Relaxed structures: 4H SiC(11-20) on Pnna GeAsSe(001)

1 cell of SiC(11-20) on 1 of GeAsSe(001), with [1-100] along [100]; the film is strained by +1.2% and −4.4% in the plane and +1.1% along its normal. The learned potential PET-MAD placed the film on the substrate, for up to three pairs of terminations. DFT then relaxed up to 6 Å on each side of the interface, with the rest of the substrate held and the rest of the film rigid, and the same atoms of each slab alone.

The strained slab of 4H SiC(11-20) alone (48 C and 48 Si atoms), relaxed in r2SCAN+rVV10:
96
Lattice="5.0911 0 0 0 10.1889 0 0 0 30.24" pbc="T T F"
C 0.082 1.477 6.515
C 0.08 6.571 6.515
C 1.818 4.054 6.6
C 3.435 9.149 6.6
Si 3.607 0.699 6.792
Si 0.266 3.223 6.76
Si 1.647 5.793 6.793
Si 4.987 8.318 6.759
Si 0.885 0.807 8.06
C 2.603 1.471 8.125
Si 2.654 3.361 8.094
C 4.372 4.005 8.11
Si 4.368 5.902 8.06
C 2.65 6.566 8.125
Si 2.6 8.455 8.095
C 0.882 9.1 8.11
Si 3.442 0.798 9.694
C 0.081 1.445 9.669
Si 0.109 3.341 9.691
C 1.838 3.991 9.684
Si 1.811 5.892 9.694
C 0.081 6.54 9.67
Si 0.054 8.435 9.691
C 3.416 9.085 9.684
Si 0.895 0.801 11.228
C 2.621 1.453 11.239
Si 2.645 3.347 11.237
C 4.372 3.993 11.235
Si 4.358 5.896 11.229
C 2.631 6.547 11.24
Si 2.609 8.442 11.237
C 0.881 9.088 11.235
Si 3.445 0.798 12.788
C 0.08 1.452 12.789
Si 0.097 3.345 12.789
C 1.824 3.992 12.79
Si 1.807 5.892 12.789
C 0.08 6.546 12.789
Si 0.065 8.439 12.789
C 3.429 9.086 12.789
Si 0.899 0.798 14.342
C 2.625 1.452 14.342
Si 2.643 3.345 14.343
C 4.37 3.992 14.343
Si 4.353 5.892 14.343
C 2.626 6.546 14.343
Si 2.611 8.439 14.343
C 0.883 9.086 14.343
Si 3.445 0.798 15.896
C 0.08 1.452 15.896
Si 0.097 3.345 15.897
C 1.824 3.992 15.897
Si 1.807 5.892 15.897
C 0.08 6.546 15.897
Si 0.065 8.439 15.897
C 3.429 9.086 15.897
Si 0.899 0.798 17.45
C 2.625 1.452 17.45
Si 2.643 3.345 17.451
C 4.37 3.992 17.451
Si 4.353 5.892 17.451
C 2.626 6.546 17.451
Si 2.611 8.439 17.45
C 0.883 9.086 17.45
Si 3.439 0.798 19.006
C 0.075 1.454 18.999
Si 0.102 3.346 19.001
C 1.829 3.994 19.002
Si 1.813 5.892 19.007
C 0.085 6.549 18.998
Si 0.061 8.44 19.001
C 3.424 9.088 19.001
Si 0.891 0.794 20.537
Si 2.657 3.342 20.54
Si 4.361 5.889 20.537
Si 2.596 8.436 20.539
C 2.622 1.449 20.564
C 4.387 3.991 20.556
C 2.63 6.543 20.566
C 0.867 9.084 20.555
C 0.051 1.467 22.115
Si 0.118 3.353 22.141
C 1.83 4.005 22.117
C 0.11 6.562 22.114
Si 0.043 8.448 22.14
C 3.423 9.101 22.116
Si 3.426 0.803 22.162
Si 1.825 5.895 22.162
Si 1.062 0.683 23.435
Si 4.191 5.777 23.433
Si 2.825 3.209 23.454
Si 2.427 8.303 23.45
C 4.372 4.04 23.627
C 0.881 9.134 23.624
C 2.608 1.476 23.699
C 2.646 6.571 23.696
